Relaxed structures: F-43m ZnTe(111)B on Fm-3m Li2Se(111)

4 cells of ZnTe(111)B on 4 of Li2Se(111), with [1-10] along [10-1]; the film is strained by −2.2% and −2.2% in the plane and +1.4% along its normal. The learned potential PET-MAD placed the film on the substrate, for up to three pairs of terminations. DFT then relaxed up to 6 Å on each side of the interface, with the rest of the substrate held and the rest of the film rigid, and the same atoms of each slab alone.

The interface (48 Li, 24 Se, 28 Te and 28 Zn atoms), relaxed in r2SCAN+rVV10:
128
Lattice="8.4201 0 0 -4.2101 7.292 0 0 0 57.6" pbc="T T F"
Li 0.002 0.001 7.264
Li 4.212 0.001 7.264
Li -2.103 3.648 7.264
Li 2.107 3.648 7.264
Se 2.106 1.215 7.937
Se 6.316 1.215 7.937
Se 0.001 4.861 7.937
Se 4.211 4.861 7.937
Li 0.004 2.435 8.834
Li 4.214 2.435 8.834
Li -2.101 6.081 8.834
Li 2.109 6.081 8.834
Li 2.104 1.214 10.526
Li 6.314 1.214 10.526
Li -0.001 4.86 10.526
Li 4.209 4.86 10.526
Se -0.003 2.43 11.397
Se 4.207 2.43 11.397
Se -2.108 6.076 11.397
Se 2.102 6.076 11.397
Li 0 0 12.239
Li 4.21 0 12.239
Li -2.105 3.646 12.239
Li 2.105 3.646 12.239
Li 0 2.431 13.957
Li 4.21 2.431 13.957
Li -2.105 6.077 13.957
Li 2.105 6.077 13.957
Se 0 0 14.817
Se 4.21 0 14.817
Se -2.105 3.646 14.817
Se 2.105 3.646 14.817
Li 2.105 1.215 15.676
Li 6.315 1.215 15.676
Li 0 4.861 15.676
Li 4.21 4.861 15.676
Li 0 0 17.395
Li 4.21 0 17.395
Li -2.105 3.646 17.395
Li 2.105 3.646 17.395
Se 2.105 1.215 18.254
Se 6.315 1.215 18.254
Se 0 4.861 18.254
Se 4.21 4.861 18.254
Li 0 2.431 19.114
Li 4.21 2.431 19.114
Li -2.105 6.077 19.114
Li 2.105 6.077 19.114
Li 2.105 1.215 20.832
Li 6.315 1.215 20.832
Li 0 4.861 20.832
Li 4.21 4.861 20.832
Se 0.007 2.437 21.699
Se 4.201 2.437 21.699
Se -2.106 6.078 21.655
Se 2.104 6.068 21.699
Li 2.103 3.648 22.448
Li -2.106 3.662 22.552
Li -4.2 7.287 22.552
Li -0.013 7.287 22.552
Li -2.107 6.081 24.193
Li -0.063 2.398 24.281
Li 4.272 2.398 24.28
Li 2.105 6.15 24.281
Se 0.002 0.002 25.101
Se 4.205 0.002 25.101
Se -2.107 3.654 25.101
Se 2.103 3.651 25.199
Li 2.103 1.023 26.009
Li 6.312 1.219 25.988
Li -0.177 4.967 26.008
Li 4.378 4.964 26.006
Zn 2.096 3.658 27.543
Te 6.313 1.23 28.747
Te 2.105 1.241 28.893
Te 0.007 4.87 28.895
Te 4.197 4.867 28.891
Zn 4.301 0.071 29.818
Zn 8.321 0.07 29.816
Zn 6.308 3.553 29.818
Zn 2.103 3.66 30.087
Te 0.006 0.011 32.464
Te 4.216 0.011 32.466
Te -2.099 3.657 32.466
Te 2.11 3.657 32.609
Zn 0.004 2.442 33.426
Zn 4.214 2.442 33.426
Zn -2.101 6.088 33.426
Zn 2.109 6.088 33.426
Te 0.004 2.442 36.056
Te 4.214 2.442 36.056
Te -2.101 6.088 36.056
Te 2.109 6.088 36.056
Zn 2.109 1.227 36.989
Zn 6.319 1.227 36.989
Zn 0.004 4.873 36.989
Zn 4.214 4.873 36.989
Te 2.109 1.227 39.618
Te 6.319 1.227 39.618
Te 0.004 4.873 39.618
Te 4.214 4.873 39.618
Zn 0.004 0.012 40.55
Zn 4.214 0.012 40.55
Zn -2.101 3.658 40.55
Zn 2.109 3.658 40.55
Te 0.004 0.012 43.18
Te 4.214 0.012 43.18
Te -2.101 3.658 43.18
Te 2.109 3.658 43.18
Zn 0.004 2.442 44.112
Zn 4.214 2.442 44.112
Zn -2.101 6.088 44.112
Zn 2.109 6.088 44.112
Te 0.004 2.436 46.726
Te -2.109 6.097 46.726
Te 2.119 6.096 46.726
Te 4.214 2.446 46.764
Zn 0.006 4.878 47.615
Zn 2.099 1.226 47.715
Zn 6.33 1.225 47.713
Zn 4.216 4.888 47.713
Te 0.007 4.876 50.279
Zn 4.209 0.2 50.385
Te 1.862 1.091 50.355
Te 6.556 1.093 50.352
Zn 2.272 3.567 50.389
Zn 6.161 3.572 50.387
Te 4.213 5.157 50.35

The strained slab of F-43m ZnTe(111)B alone (28 Te and 28 Zn atoms), relaxed in r2SCAN+rVV10:
56
Lattice="8.4201 0 0 -4.2101 7.292 0 0 0 35.84" pbc="T T F"
Te 6.306 1.239 7.022
Te 2.092 1.319 7.199
Te 0.085 4.831 7.202
Te 4.136 4.855 7.195
Zn -2.099 6.096 7.813
Zn 4.366 0.119 8.245
Zn 8.247 0.123 8.245
Zn 6.308 3.481 8.243
Zn 2.112 3.669 8.465
Te -0.001 0.017 10.895
Te 4.223 0.016 10.897
Te -2.098 3.651 10.896
Te 2.113 3.659 11.016
Zn 0.006 2.444 11.858
Zn 4.216 2.444 11.858
Zn -2.099 6.09 11.858
Zn 2.111 6.09 11.858
Te 0.006 2.444 14.488
Te 4.216 2.444 14.488
Te -2.099 6.09 14.488
Te 2.111 6.09 14.488
Zn 2.111 1.228 15.42
Zn 6.321 1.228 15.42
Zn 0.006 4.875 15.42
Zn 4.216 4.875 15.42
Te 2.111 1.228 18.05
Te 6.321 1.228 18.05
Te 0.006 4.874 18.05
Te 4.216 4.874 18.05
Zn 0.006 0.013 18.982
Zn 4.216 0.013 18.982
Zn -2.099 3.659 18.982
Zn 2.111 3.659 18.982
Te 0.006 0.013 21.612
Te 4.216 0.013 21.612
Te -2.099 3.659 21.612
Te 2.111 3.659 21.612
Zn 0.006 2.444 22.544
Zn 4.216 2.444 22.544
Zn -2.099 6.09 22.544
Zn 2.111 6.09 22.544
Te 0.006 2.438 25.158
Te 4.216 2.447 25.196
Te -2.107 6.099 25.158
Te 2.121 6.098 25.157
Zn 0.008 4.879 26.047
Zn 2.101 1.227 26.146
Zn 6.332 1.226 26.144
Zn 4.218 4.89 26.144
Te 0.008 4.878 28.711
Zn 4.21 0.202 28.817
Te 1.864 1.093 28.786
Te 6.558 1.094 28.784
Zn 2.274 3.568 28.821
Zn 6.163 3.573 28.819
Te 4.215 5.158 28.782

The interface (48 Li, 24 Se, 28 Te and 28 Zn atoms), relaxed in r2SCAN+rVV10:
128
Lattice="8.4201 0 0 -4.2101 7.292 0 0 0 60.48" pbc="T T F"
Li 0.002 0.001 6.777
Li 4.212 0.001 6.777
Li -2.103 3.648 6.777
Li 2.107 3.648 6.777
Se 2.106 1.215 7.451
Se 6.316 1.215 7.451
Se 0.001 4.861 7.451
Se 4.211 4.861 7.451
Li 0.004 2.435 8.348
Li 4.214 2.435 8.348
Li -2.101 6.081 8.348
Li 2.109 6.081 8.348
Li 2.104 1.214 10.04
Li 6.314 1.214 10.04
Li -0.001 4.86 10.04
Li 4.209 4.86 10.04
Se -0.003 2.43 10.911
Se 4.207 2.43 10.911
Se -2.108 6.076 10.911
Se 2.102 6.076 10.911
Li 0 0 11.752
Li 4.21 0 11.752
Li -2.105 3.646 11.752
Li 2.105 3.646 11.752
Li 0 2.431 13.471
Li 4.21 2.431 13.471
Li -2.105 6.077 13.471
Li 2.105 6.077 13.471
Se 0 0 14.33
Se 4.21 0 14.33
Se -2.105 3.646 14.33
Se 2.105 3.646 14.33
Li 2.105 1.215 15.19
Li 6.315 1.215 15.19
Li 0 4.861 15.19
Li 4.21 4.861 15.19
Li 0 0 16.909
Li 4.21 0 16.909
Li -2.105 3.646 16.909
Li 2.105 3.646 16.909
Se 2.105 1.215 17.768
Se 6.315 1.215 17.768
Se 0 4.861 17.768
Se 4.21 4.861 17.768
Li 0 2.431 18.627
Li 4.21 2.431 18.627
Li -2.105 6.077 18.627
Li 2.105 6.077 18.627
Li 2.105 1.215 20.346
Li 6.315 1.215 20.346
Li 0 4.861 20.346
Li 4.21 4.861 20.346
Se -0.001 2.431 21.209
Se 4.209 2.433 21.198
Se -2.108 6.075 21.198
Se 2.106 6.076 21.197
Li 4.208 0.001 22.063
Li 2.104 3.647 22.079
Li 6.312 3.647 22.08
Li 4.208 7.291 22.079
Li -0.003 2.43 23.784
Li 4.207 2.425 23.762
Li -2.103 6.079 23.762
Li 2.097 6.079 23.76
Se 4.206 0 24.632
Se 2.105 3.649 24.675
Se 6.308 3.648 24.68
Se 4.206 7.287 24.675
Li 2.117 1.206 25.344
Li 6.293 1.205 25.345
Li -0.004 4.883 25.344
Li 4.204 4.862 25.3
Te 2.021 1.261 28.258
Te 6.371 1.253 28.256
Te -0.007 4.789 28.256
Zn 4.199 1.903 29.42
Zn -0.015 2.436 29.392
Zn -1.658 6.345 29.419
Zn 1.634 6.345 29.43
Te -0.016 2.435 32.006
Te 4.195 2.452 31.983
Te -2.136 6.072 31.982
Te 2.106 6.071 31.989
Zn -0.011 0.024 32.919
Zn 4.196 0.003 32.919
Zn -2.102 3.639 32.918
Zn 2.075 3.637 32.919
Te 4.19 0.008 35.55
Te 8.4 0.008 35.55
Te 2.085 3.654 35.55
Te 6.295 3.654 35.55
Zn 2.085 1.224 36.482
Zn 6.295 1.224 36.482
Zn -0.02 4.87 36.482
Zn 4.19 4.87 36.482
Te 2.085 1.224 39.111
Te 6.295 1.224 39.111
Te -0.02 4.87 39.111
Te 4.19 4.87 39.111
Zn -0.02 2.439 40.044
Zn 4.19 2.439 40.044
Zn -2.125 6.085 40.044
Zn 2.085 6.085 40.044
Te -0.02 2.439 42.673
Te 4.19 2.439 42.673
Te -2.125 6.085 42.673
Te 2.085 6.085 42.673
Zn 4.19 0.008 43.606
Zn 8.4 0.008 43.606
Zn 2.085 3.654 43.606
Zn 6.295 3.654 43.606
Te 4.19 0.008 46.235
Te 8.4 0.008 46.235
Te 2.085 3.654 46.235
Te 6.295 3.654 46.235
Zn 2.086 1.226 47.116
Zn -0.014 4.874 47.12
Zn 4.183 4.876 47.138
Zn 6.296 1.215 47.15
Te 2.097 1.237 49.829
Te 0.151 4.969 49.774
Te 4.038 4.978 49.823
Te 6.305 1.037 49.85
Zn -0.102 2.508 50.123
Zn 4.295 2.509 50.115
Zn -2.105 5.99 50.098
Zn 2.08 6.075 51.398
Te 1.785 5.76 53.753

The strained slab of F-43m ZnTe(111)B alone (28 Te and 28 Zn atoms), relaxed in r2SCAN+rVV10:
56
Lattice="8.4201 0 0 -4.2101 7.292 0 0 0 40.32" pbc="T T F"
Te 6.371 1.249 7.401
Te 2.029 1.259 7.399
Te -0.005 4.795 7.4
Zn 4.202 1.882 8.591
Zn -0.01 2.436 8.554
Zn -1.637 6.357 8.592
Zn 1.62 6.354 8.601
Te 4.197 2.45 11.149
Te -2.134 6.072 11.149
Te -0.013 2.434 11.171
Te 2.106 6.071 11.156
Zn -0.011 0.024 12.087
Zn 4.197 0.002 12.09
Zn -2.099 3.638 12.087
Zn 2.076 3.635 12.087
Te 4.193 0.001 14.717
Te 8.403 0.001 14.717
Te 2.088 3.647 14.717
Te 6.298 3.647 14.717
Zn 2.088 1.216 15.649
Zn 6.298 1.216 15.649
Zn -0.017 4.862 15.649
Zn 4.193 4.862 15.649
Te 2.088 1.216 18.279
Te 6.298 1.216 18.279
Te -0.017 4.862 18.279
Te 4.193 4.862 18.279
Zn -0.017 2.432 19.211
Zn 4.193 2.432 19.211
Zn -2.122 6.078 19.211
Zn 2.088 6.078 19.211
Te -0.017 2.432 21.841
Te 4.193 2.432 21.841
Te -2.122 6.078 21.841
Te 2.088 6.078 21.841
Zn 4.193 0.001 22.773
Zn 8.403 0.001 22.773
Zn 2.088 3.647 22.773
Zn 6.298 3.647 22.773
Te 4.193 0.001 25.403
Te 8.403 0.001 25.403
Te 2.088 3.647 25.403
Te 6.298 3.647 25.403
Zn 2.089 1.219 26.284
Zn 6.299 1.208 26.318
Zn -0.011 4.867 26.287
Zn 4.185 4.868 26.306
Te 0.154 4.961 28.941
Te 6.308 1.029 29.017
Te 2.1 1.23 28.996
Te 4.04 4.971 28.991
Zn -0.099 2.501 29.291
Zn 4.298 2.502 29.282
Zn -2.102 5.982 29.265
Zn 2.083 6.067 30.566
Te 1.788 5.752 32.921
